Relaxed structures: P31c Si3N4(10-10) on P63/mmc AgCoO2(10-14)

2 cells of Si3N4(10-10) on 2 of AgCoO2(10-14), with [0001] along [1-210]; the film is strained by +1.6% and +1.6% in the plane and −1.0% along its normal. The learned potential PET-MAD placed the film on the substrate, for up to three pairs of terminations. DFT then relaxed up to 6 Å on each side of the interface, with the rest of the substrate held and the rest of the film rigid, and the same atoms of each slab alone.

The interface (48 Ag, 48 Co, 96 N, 96 O and 72 Si atoms), relaxed in r2SCAN+rVV10:
360
Lattice="5.7059 0 0 0 15.7335 0 0 0 56" pbc="T T F"
O 2.851 14.414 6.595
O 5.704 14.414 6.595
Ag 1.421 2.047 6.952
Ag 4.274 2.047 6.952
O 2.851 5.332 7.638
O 5.704 5.332 7.638
Co 1.427 14.366 7.68
Co 4.28 14.366 7.68
Co 1.425 6.502 7.782
Co 4.278 6.502 7.782
O 2.851 7.74 7.75
O 5.704 7.74 7.75
Ag 1.422 11.057 8.202
Ag 4.275 11.057 8.202
O 1.426 0.346 8.367
O 4.279 0.346 8.367
Ag 2.848 3.614 8.822
Ag 5.7 3.614 8.822
O 0 14.15 8.974
O 2.853 14.15 8.974
Co 2.851 0.192 9.599
Co 5.704 0.192 9.599
O 1.426 6.84 9.58
O 4.279 6.84 9.58
Co 2.851 8.091 9.582
Co 5.704 8.091 9.582
O 1.425 9.322 9.62
O 4.279 9.322 9.62
O 2.852 1.998 10.232
O 5.705 1.998 10.232
Ag 2.85 12.476 10.198
Ag 5.703 12.476 10.198
Ag 1.422 5.137 10.83
Ag 4.275 5.137 10.83
O 1.426 15.731 10.833
O 4.279 15.731 10.833
Co 1.425 1.774 11.483
Co 4.278 1.774 11.483
O 0.001 8.388 11.474
O 2.854 8.388 11.474
Co 1.425 9.631 11.492
Co 4.278 9.631 11.492
O 0.001 10.883 11.53
O 2.854 10.883 11.53
Ag 1.424 14.07 12.121
Ag 4.277 14.07 12.121
O 1.427 3.539 12.169
O 4.279 3.539 12.169
O 0 1.537 12.725
O 2.853 1.537 12.725
Ag 0 6.734 12.764
Ag 2.853 6.734 12.764
Co 0 3.318 13.405
Co 2.853 3.318 13.405
O 1.427 9.921 13.366
O 4.279 9.921 13.366
Co 0 11.185 13.405
Co 2.853 11.185 13.405
O 1.427 12.448 13.443
O 4.279 12.448 13.443
Ag 0 15.635 14.046
Ag 2.853 15.635 14.046
O 0 5.099 14.084
O 2.853 5.099 14.084
O 1.427 3.089 14.648
O 4.279 3.089 14.648
Ag 1.427 8.286 14.686
Ag 4.279 8.286 14.686
Co 1.427 4.87 15.327
Co 4.279 4.87 15.327
O 0 11.473 15.289
O 2.853 11.473 15.289
Co 1.427 12.737 15.327
Co 4.279 12.737 15.327
O 0 14 15.366
O 2.853 14 15.366
Ag 1.427 1.454 15.968
Ag 4.279 1.454 15.968
O 1.427 6.651 16.006
O 4.279 6.651 16.006
O 0 4.641 16.57
O 2.853 4.641 16.57
Ag 0 9.838 16.609
Ag 2.853 9.838 16.609
Co 0 6.422 17.25
Co 2.853 6.422 17.25
O 1.427 13.025 17.211
O 4.279 13.025 17.211
Co 0 14.288 17.25
Co 2.853 14.288 17.25
O 1.427 15.552 17.288
O 4.279 15.552 17.288
Ag 0 3.006 17.89
Ag 2.853 3.006 17.89
O 0 8.202 17.929
O 2.853 8.202 17.929
O 1.427 6.193 18.493
O 4.279 6.193 18.493
Ag 1.427 11.39 18.531
Ag 4.279 11.39 18.531
O 0 14.577 19.133
O 2.853 14.577 19.133
Co 1.427 0.107 19.172
Co 4.279 0.107 19.172
O 0 1.37 19.211
O 2.853 1.37 19.211
Co 1.427 7.974 19.172
Co 4.279 7.974 19.172
Ag 1.427 4.558 19.813
Ag 4.279 4.558 19.813
O 1.427 9.754 19.851
O 4.279 9.754 19.851
O 0 7.745 20.415
O 2.853 7.745 20.415
Ag 0 12.942 20.454
Ag 2.853 12.942 20.454
O 1.427 0.396 21.056
O 4.279 0.396 21.056
Co 0 1.659 21.094
Co 2.853 1.659 21.094
O 1.427 2.922 21.133
O 4.279 2.922 21.133
Co 0 9.526 21.094
Co 2.853 9.526 21.094
Ag 0 6.11 21.735
Ag 2.853 6.11 21.735
O 0 11.306 21.774
O 2.853 11.306 21.774
O 1.427 9.297 22.338
O 4.279 9.297 22.338
Ag 1.427 14.494 22.376
Ag 4.279 14.494 22.376
O 0 1.947 22.978
O 2.853 1.947 22.978
Co 1.427 3.211 23.017
Co 4.279 3.211 23.017
Co 1.427 11.078 23.017
Co 4.279 11.078 23.017
O 0 4.474 23.055
O 2.853 4.474 23.055
Ag 1.427 7.662 23.658
Ag 4.279 7.662 23.658
O 1.427 12.858 23.696
O 4.279 12.858 23.696
Ag 0.002 0.394 24.337
Ag 2.851 0.392 24.334
O 0 10.812 24.269
O 2.852 10.825 24.257
O 1.432 3.521 24.896
O 4.281 3.52 24.899
Co 0.011 4.768 24.91
Co 2.866 4.769 24.905
Co 2.842 12.595 24.926
Co 5.704 12.59 24.927
O 1.432 6.036 24.95
O 4.297 6.039 24.966
O 2.823 14.355 25.463
O 5.691 14.352 25.462
Ag 2.835 9.25 25.65
Ag 0 9.229 25.705
O 1.416 12.39 26.218
O 4.272 12.435 26.191
O 4.201 0.474 26.742
Co 1.396 14.276 26.677
Co 4.253 14.314 26.665
O 1.337 0.406 26.757
O 0.016 5.032 26.811
O 2.869 5.028 26.782
Co 1.451 6.283 26.83
Co 4.292 6.286 26.853
O 2.872 7.563 26.943
Ag 1.918 2.801 27.007
Ag 4.797 2.823 27.009
O 5.705 7.541 27.024
Ag 4.196 10.912 27.578
Ag 1.334 10.87 27.831
O 2.853 14.393 27.933
O 5.671 14.395 27.934
Co 2.759 0.565 27.963
Co 5.626 0.56 27.973
O 1.552 6.359 28.659
O 4.25 6.402 28.746
Co 2.855 7.689 28.794
Co 0.076 7.392 28.957
O 1.348 8.832 29.03
O 3.971 9.323 28.974
O 1.339 0.738 29.133
O 4.125 1.118 29.105
Ag 3.393 4.285 29.084
Ag 0.6 4.204 29.154
Ag 3.506 13.086 29.526
Ag 0.667 13.266 29.681
Si 3.959 9.961 30.502
Si 4.004 1.835 30.59
Si 1.121 8.748 30.719
Si 1.141 0.613 30.757
N 0.637 7.165 30.992
N 5.542 9.785 31.037
N 5.6 1.717 31.129
N 3.997 3.614 31.154
N 3.991 11.696 31.174
N 1.213 4.215 31.314
N 2.662 9.213 31.292
N 0.696 14.818 31.258
N 2.647 1.195 31.352
N 1.254 12.111 31.389
Si 5.637 3.281 31.83
Si 5.614 11.269 31.863
Si 2.658 4.21 32.208
Si 2.67 12.134 32.306
Si 1.015 6.628 32.616
N 2.635 5.851 32.93
Si 1.084 14.502 32.879
Si 2.688 9.175 33.03
Si 2.694 1.295 33.073
N 2.68 13.708 33.093
N 1.236 8.286 33.386
N 2.701 2.977 33.488
N 5.569 2.968 33.524
N 4.111 8.343 33.499
N 2.701 10.842 33.502
N 5.551 10.837 33.529
N 1.275 0.416 33.555
N 4.135 0.48 33.556
N 5.443 5.825 33.595
N 5.477 13.685 33.739
Si 3.898 6.647 33.918
Si 5.566 9.152 34.021
Si 3.947 14.529 33.992
Si 5.578 1.308 34.063
Si 5.574 4.341 34.557
Si 5.568 12.172 34.613
Si 2.719 3.332 35.168
Si 2.722 11.186 35.186
N 4.123 4.282 35.542
N 1.274 4.239 35.57
N 3.625 6.911 35.641
N 1.281 12.078 35.585
N 4.121 12.12 35.581
N 3.618 14.781 35.679
N 5.455 1.284 35.793
N 5.467 9.13 35.764
N 2.616 1.812 36.07
N 2.616 9.678 36.07
Si 3.911 0.653 36.322
Si 3.911 8.52 36.322
Si 3.908 5.556 36.707
Si 3.908 13.423 36.707
Si 1.057 1.622 36.874
Si 1.057 9.489 36.874
Si 1.056 4.586 37.258
Si 1.056 12.452 37.258
N 5.468 5.746 37.51
N 5.468 13.613 37.51
N 2.603 5.21 37.815
N 2.603 13.077 37.815
N 0.759 2.994 37.901
N 0.759 10.861 37.901
N 1.265 0.327 38.026
N 4.126 0.268 38.008
N 4.126 8.135 38.008
N 1.265 8.194 38.026
Si 5.575 7.24 38.414
Si 5.575 15.106 38.414
Si 2.715 0.383 39.002
Si 2.715 8.25 39.002
Si 1.074 2.764 39.588
Si 2.717 5.271 39.551
Si 1.074 10.631 39.588
Si 2.717 13.137 39.551
N 2.621 1.943 39.808
N 2.621 9.809 39.808
N 1.272 4.435 40.094
N 4.126 4.431 40.125
N 2.719 6.912 40.112
N 5.575 6.913 40.112
N 1.272 12.302 40.094
N 4.126 12.298 40.125
N 2.719 14.779 40.112
N 5.575 14.78 40.112
N 5.473 1.943 40.415
N 5.473 9.81 40.415
Si 3.926 2.765 40.637
Si 3.926 10.632 40.637
Si 5.567 5.271 40.67
Si 5.567 13.138 40.67
Si 5.566 0.385 41.221
Si 5.566 8.251 41.221
Si 2.719 7.24 41.809
Si 2.719 15.107 41.809
N 1.27 0.267 42.214
N 4.115 0.33 42.196
N 1.27 8.134 42.214
N 4.115 8.196 42.196
N 3.61 2.995 42.324
N 3.61 10.862 42.324
N 5.458 5.211 42.408
N 5.458 13.078 42.408
N 2.616 5.745 42.712
N 2.616 13.612 42.712
Si 3.911 4.586 42.964
Si 3.911 12.453 42.964
Si 3.908 1.622 43.349
Si 3.908 9.489 43.349
Si 1.057 5.556 43.516
Si 1.057 13.423 43.516
Si 1.056 0.652 43.9
Si 1.056 8.519 43.9
N 5.468 1.813 44.152
N 5.468 9.68 44.152
N 2.603 1.277 44.457
N 0.759 6.928 44.543
N 2.603 9.143 44.457
N 0.759 14.794 44.543
N 4.118 4.227 44.642
N 1.27 4.255 44.616
N 1.27 12.122 44.616
N 4.118 12.093 44.642
Si 5.572 3.338 45.011
Si 5.572 11.205 45.011
Si 2.69 4.331 45.623
Si 2.69 12.197 45.623
Si 2.674 1.357 46.175
Si 2.674 9.224 46.175
Si 1.046 6.678 46.279
Si 1.046 14.544 46.279
N 2.557 5.788 46.575
N 2.557 13.655 46.575
N 1.227 0.519 46.698
N 2.662 2.996 46.692
N 5.596 3.018 46.682
N 1.227 8.386 46.698
N 2.662 10.862 46.692
N 5.596 10.885 46.682
N 4.005 0.676 47.002
N 4.005 8.543 47.002
Si 5.532 1.382 47.145
Si 5.532 9.249 47.145
N 5.497 5.888 47.189
N 5.497 13.755 47.189
Si 5.587 4.302 47.856
Si 3.786 6.036 47.876
Si 5.587 12.169 47.856
Si 3.786 13.903 47.876
Si 2.773 3.419 48.355
Si 2.773 11.286 48.355
N 4.056 4.423 48.596
N 4.056 12.29 48.596
Si 3.765 0.619 48.812
Si 3.765 8.486 48.812
N 5.407 1.338 48.974
N 1.149 3.82 48.954
N 5.407 9.205 48.974
N 1.149 11.687 48.954
N 3.361 6.975 49.166
N 3.361 14.842 49.166
N 2.683 1.893 49.278
N 2.683 9.76 49.278
Si 1.034 2.188 49.4
Si 1.034 10.054 49.4

The slab of P63/mmc AgCoO2(10-14) alone (48 Ag, 48 Co and 96 O atoms), relaxed in r2SCAN+rVV10:
192
Lattice="5.7059 0 0 0 15.7335 0 0 0 38.4" pbc="T T F"
O 2.851 14.414 7.584
O 5.704 14.414 7.584
Ag 1.421 2.047 7.941
Ag 4.274 2.047 7.941
O 2.851 5.332 8.627
O 5.704 5.332 8.627
O 2.851 7.74 8.739
O 5.704 7.74 8.739
Co 1.427 14.366 8.669
Co 4.28 14.366 8.669
Co 1.425 6.502 8.771
Co 4.278 6.502 8.771
Ag 1.422 11.057 9.191
Ag 4.275 11.057 9.191
O 1.426 0.346 9.356
O 4.279 0.346 9.356
Ag 2.848 3.614 9.811
Ag 5.7 3.614 9.811
O 0 14.15 9.963
O 2.853 14.15 9.963
Co 2.851 0.192 10.588
Co 5.704 0.192 10.588
O 1.426 6.84 10.569
O 4.279 6.84 10.569
Co 2.851 8.091 10.571
Co 5.704 8.091 10.571
O 1.425 9.322 10.609
O 4.279 9.322 10.609
O 2.852 1.998 11.222
O 5.705 1.998 11.222
Ag 2.85 12.476 11.187
Ag 5.703 12.476 11.187
Ag 1.422 5.137 11.819
Ag 4.275 5.137 11.819
O 1.426 15.731 11.823
O 4.279 15.731 11.823
Co 1.425 1.774 12.472
Co 4.278 1.774 12.472
O 0.001 8.388 12.463
O 2.854 8.388 12.463
Co 1.425 9.631 12.482
Co 4.278 9.631 12.482
O 0.001 10.883 12.519
O 2.854 10.883 12.519
Ag 1.424 14.07 13.11
Ag 4.277 14.07 13.11
O 1.427 3.539 13.158
O 4.279 3.539 13.158
O 0 1.537 13.714
O 2.853 1.537 13.714
Ag 0 6.734 13.753
Ag 2.853 6.734 13.753
Co 0 3.318 14.394
Co 2.853 3.318 14.394
O 1.427 9.921 14.355
O 4.279 9.921 14.355
Co 0 11.185 14.394
Co 2.853 11.185 14.394
O 1.427 12.448 14.432
O 4.279 12.448 14.432
Ag 0 15.635 15.035
Ag 2.853 15.635 15.035
O 0 5.099 15.073
O 2.853 5.099 15.073
O 1.427 3.089 15.637
O 4.279 3.089 15.637
Ag 1.427 8.286 15.675
Ag 4.279 8.286 15.675
Co 1.427 4.87 16.316
Co 4.279 4.87 16.316
O 0 11.473 16.278
O 2.853 11.473 16.278
Co 1.427 12.737 16.316
Co 4.279 12.737 16.316
O 0 14 16.355
O 2.853 14 16.355
Ag 1.427 1.454 16.957
Ag 4.279 1.454 16.957
O 1.427 6.651 16.996
O 4.279 6.651 16.996
O 0 4.641 17.559
O 2.853 4.641 17.559
Ag 0 9.838 17.598
Ag 2.853 9.838 17.598
Co 0 6.422 18.239
Co 2.853 6.422 18.239
O 1.427 13.025 18.2
O 4.279 13.025 18.2
Co 0 14.288 18.239
Co 2.853 14.288 18.239
O 1.427 15.552 18.277
O 4.279 15.552 18.277
Ag 0 3.006 18.88
Ag 2.853 3.006 18.88
O 0 8.202 18.918
O 2.853 8.202 18.918
O 1.427 6.193 19.482
O 4.279 6.193 19.482
Ag 1.427 11.39 19.52
Ag 4.279 11.39 19.52
O 0 14.577 20.123
O 2.853 14.577 20.123
Co 1.427 0.107 20.161
Co 4.279 0.107 20.161
O 0 1.37 20.2
O 2.853 1.37 20.2
Co 1.427 7.974 20.161
Co 4.279 7.974 20.161
Ag 1.427 4.558 20.802
Ag 4.279 4.558 20.802
O 1.427 9.754 20.84
O 4.279 9.754 20.84
O 0 7.745 21.404
O 2.853 7.745 21.404
Ag 0 12.942 21.443
Ag 2.853 12.942 21.443
O 1.427 0.396 22.045
O 4.279 0.396 22.045
Co 0 1.659 22.084
Co 2.853 1.659 22.084
O 1.427 2.922 22.122
O 4.279 2.922 22.122
Co 0 9.526 22.084
Co 2.853 9.526 22.084
Ag 0 6.11 22.724
Ag 2.853 6.11 22.724
O 0 11.306 22.763
O 2.853 11.306 22.763
O 1.427 9.297 23.327
O 4.279 9.297 23.327
Ag 1.427 14.494 23.365
Ag 4.279 14.494 23.365
O 0 1.947 23.968
O 2.853 1.947 23.968
Co 1.427 3.211 24.006
Co 4.279 3.211 24.006
O 0 4.474 24.045
O 2.853 4.474 24.045
Co 1.427 11.078 24.006
Co 4.279 11.078 24.006
Ag 1.427 7.662 24.647
Ag 4.279 7.662 24.647
O 1.427 12.858 24.686
O 4.279 12.858 24.686
O 0 10.853 25.242
O 2.853 10.853 25.242
Ag 0 0.318 25.288
Ag 2.853 0.318 25.288
O 1.427 3.508 25.884
O 4.279 3.508 25.884
Co 0 4.756 25.924
Co 2.853 4.756 25.924
O 1.427 6.005 25.939
O 4.279 6.005 25.939
Co 0 12.619 25.933
Co 2.853 12.619 25.933
Ag 0 9.248 26.588
Ag 2.853 9.248 26.588
O 0 14.394 26.579
O 2.853 14.394 26.579
Ag 1.427 1.912 27.209
Ag 4.28 1.912 27.209
O 1.427 12.39 27.187
O 4.279 12.39 27.187
O 0 5.04 27.794
O 2.853 5.04 27.794
Co 1.427 6.283 27.836
Co 4.28 6.283 27.836
O 0 7.538 27.826
O 2.853 7.538 27.826
Co 1.427 14.203 27.816
Co 4.279 14.203 27.816
O 1.427 0.251 28.431
O 4.28 0.251 28.431
Ag 1.427 10.764 28.581
Ag 4.28 10.764 28.581
O 0 14.049 29.045
O 2.853 14.049 29.045
Ag 0.001 3.339 29.224
Ag 2.854 3.339 29.224
Co 0 7.862 29.617
Co 2.853 7.862 29.617
Co 0 0.034 29.724
Co 2.853 0.035 29.723
O 1.427 6.611 29.673
O 4.28 6.611 29.673
O 1.427 9.044 29.747
O 4.28 9.044 29.747
Ag 0.001 12.336 30.445
Ag 2.854 12.337 30.445
O 1.427 15.702 30.807
O 4.279 15.702 30.807

The strained slab of P31c Si3N4(10-10) alone (96 N and 72 Si atoms), relaxed in r2SCAN+rVV10:
168
Lattice="5.7059 0 0 0 15.7335 0 0 0 32" pbc="T T F"
Si 3.86 2.182 6.679
Si 3.86 10.049 6.679
N 5.508 1.894 6.815
N 5.508 9.761 6.815
N 0.489 6.981 6.927
N 0.489 14.847 6.927
N 2.531 1.338 7.122
N 3.971 3.814 7.142
N 2.531 9.204 7.122
N 3.971 11.68 7.142
Si 0.894 0.627 7.293
Si 0.894 8.494 7.293
N 1.173 4.425 7.503
N 1.173 12.292 7.503
Si 5.592 3.416 7.74
Si 5.592 11.283 7.741
Si 2.708 4.305 8.238
Si 0.908 6.038 8.219
Si 2.708 12.171 8.238
Si 0.908 13.905 8.219
Si 2.663 1.397 8.945
N 2.618 5.895 8.9
Si 2.663 9.263 8.945
N 2.618 13.761 8.9
N 1.126 0.694 9.095
N 1.127 8.56 9.095
N 4.056 0.529 9.401
N 2.71 3.031 9.425
N 5.476 3.004 9.412
N 4.056 8.395 9.402
N 2.71 10.898 9.425
N 5.476 10.871 9.413
N 5.376 5.79 9.508
N 5.376 13.657 9.508
Si 3.874 6.688 9.805
Si 3.874 14.555 9.805
Si 5.498 1.366 9.931
Si 5.498 9.232 9.931
Si 5.504 4.343 10.48
Si 5.504 12.21 10.48
Si 2.678 3.356 11.095
Si 2.678 11.223 11.095
N 1.224 4.242 11.469
N 4.085 4.269 11.493
N 3.601 6.934 11.532
N 1.224 12.108 11.469
N 4.085 12.136 11.493
N 3.6 14.8 11.532
N 5.435 1.273 11.656
N 5.435 9.14 11.656
N 2.576 1.829 11.96
N 2.576 9.696 11.96
Si 3.87 0.671 12.212
Si 3.87 8.537 12.212
Si 3.868 5.574 12.597
Si 3.868 13.44 12.597
Si 1.016 1.64 12.764
Si 1.016 9.507 12.764
Si 1.015 4.603 13.148
Si 1.015 12.47 13.148
N 5.428 5.764 13.4
N 5.428 13.631 13.4
N 2.563 5.228 13.705
N 2.563 13.095 13.705
N 0.718 3.012 13.791
N 0.718 10.879 13.791
N 1.225 0.345 13.916
N 4.085 0.286 13.898
N 1.225 8.212 13.916
N 4.085 8.153 13.898
Si 5.534 7.257 14.303
Si 5.534 15.124 14.303
Si 2.675 0.401 14.892
Si 2.675 8.268 14.892
Si 2.676 5.289 15.441
Si 2.676 13.155 15.441
Si 1.034 2.782 15.478
Si 1.034 10.649 15.478
N 2.58 1.961 15.698
N 2.58 9.827 15.698
N 4.085 4.449 16.015
N 1.231 4.453 15.984
N 2.679 6.93 16.002
N 5.535 6.931 16.002
N 1.231 12.32 15.984
N 4.085 12.316 16.015
N 2.679 14.797 16.002
N 5.535 14.798 16.002
N 5.433 1.961 16.305
N 5.433 9.828 16.305
Si 3.886 2.783 16.527
Si 3.886 10.649 16.527
Si 5.527 5.289 16.56
Si 5.527 13.155 16.56
Si 5.526 0.402 17.111
Si 5.526 8.269 17.111
Si 2.679 7.258 17.699
Si 2.679 15.124 17.699
N 1.23 0.285 18.104
N 4.074 0.347 18.086
N 1.23 8.152 18.104
N 4.074 8.214 18.086
N 3.569 3.013 18.214
N 3.569 10.879 18.214
N 5.417 5.229 18.297
N 5.417 13.095 18.297
N 2.576 5.763 18.602
N 2.576 13.63 18.602
Si 3.87 4.604 18.854
Si 3.87 12.471 18.854
Si 3.868 1.64 19.239
Si 3.868 9.507 19.239
Si 1.016 5.574 19.406
Si 1.016 13.44 19.406
Si 1.015 0.67 19.79
Si 1.015 8.537 19.79
N 5.428 1.831 20.042
N 5.428 9.697 20.042
N 2.563 1.295 20.347
N 2.563 9.161 20.347
N 0.718 6.945 20.433
N 0.718 14.812 20.433
N 4.077 4.244 20.532
N 1.23 4.273 20.506
N 1.23 12.14 20.506
N 4.077 12.111 20.532
Si 5.531 3.356 20.901
Si 5.531 11.223 20.901
Si 2.649 4.348 21.513
Si 2.649 12.215 21.513
Si 2.634 1.375 22.065
Si 2.634 9.241 22.065
Si 1.006 6.695 22.169
Si 1.006 14.562 22.169
N 2.517 5.806 22.465
N 2.517 13.673 22.465
N 1.187 0.537 22.588
N 2.622 3.013 22.581
N 5.555 3.036 22.572
N 1.187 8.404 22.588
N 2.622 10.88 22.581
N 5.555 10.902 22.572
N 3.964 0.694 22.892
N 3.964 8.561 22.892
Si 5.491 1.4 23.035
Si 5.491 9.267 23.035
N 5.457 5.906 23.079
N 5.457 13.772 23.079
Si 5.547 4.32 23.746
Si 5.547 12.187 23.746
Si 3.746 6.054 23.766
Si 3.746 13.921 23.766
Si 2.733 3.437 24.245
Si 2.733 11.303 24.245
N 4.016 4.441 24.486
N 4.016 12.308 24.486
Si 3.724 0.637 24.702
Si 3.724 8.504 24.702
N 1.108 3.838 24.844
N 1.108 11.704 24.844
N 5.367 1.356 24.864
N 5.367 9.222 24.864
N 3.32 6.993 25.056
N 3.32 14.86 25.056
N 2.642 1.911 25.168
N 2.642 9.777 25.168
Si 0.993 2.205 25.29
Si 0.993 10.072 25.29
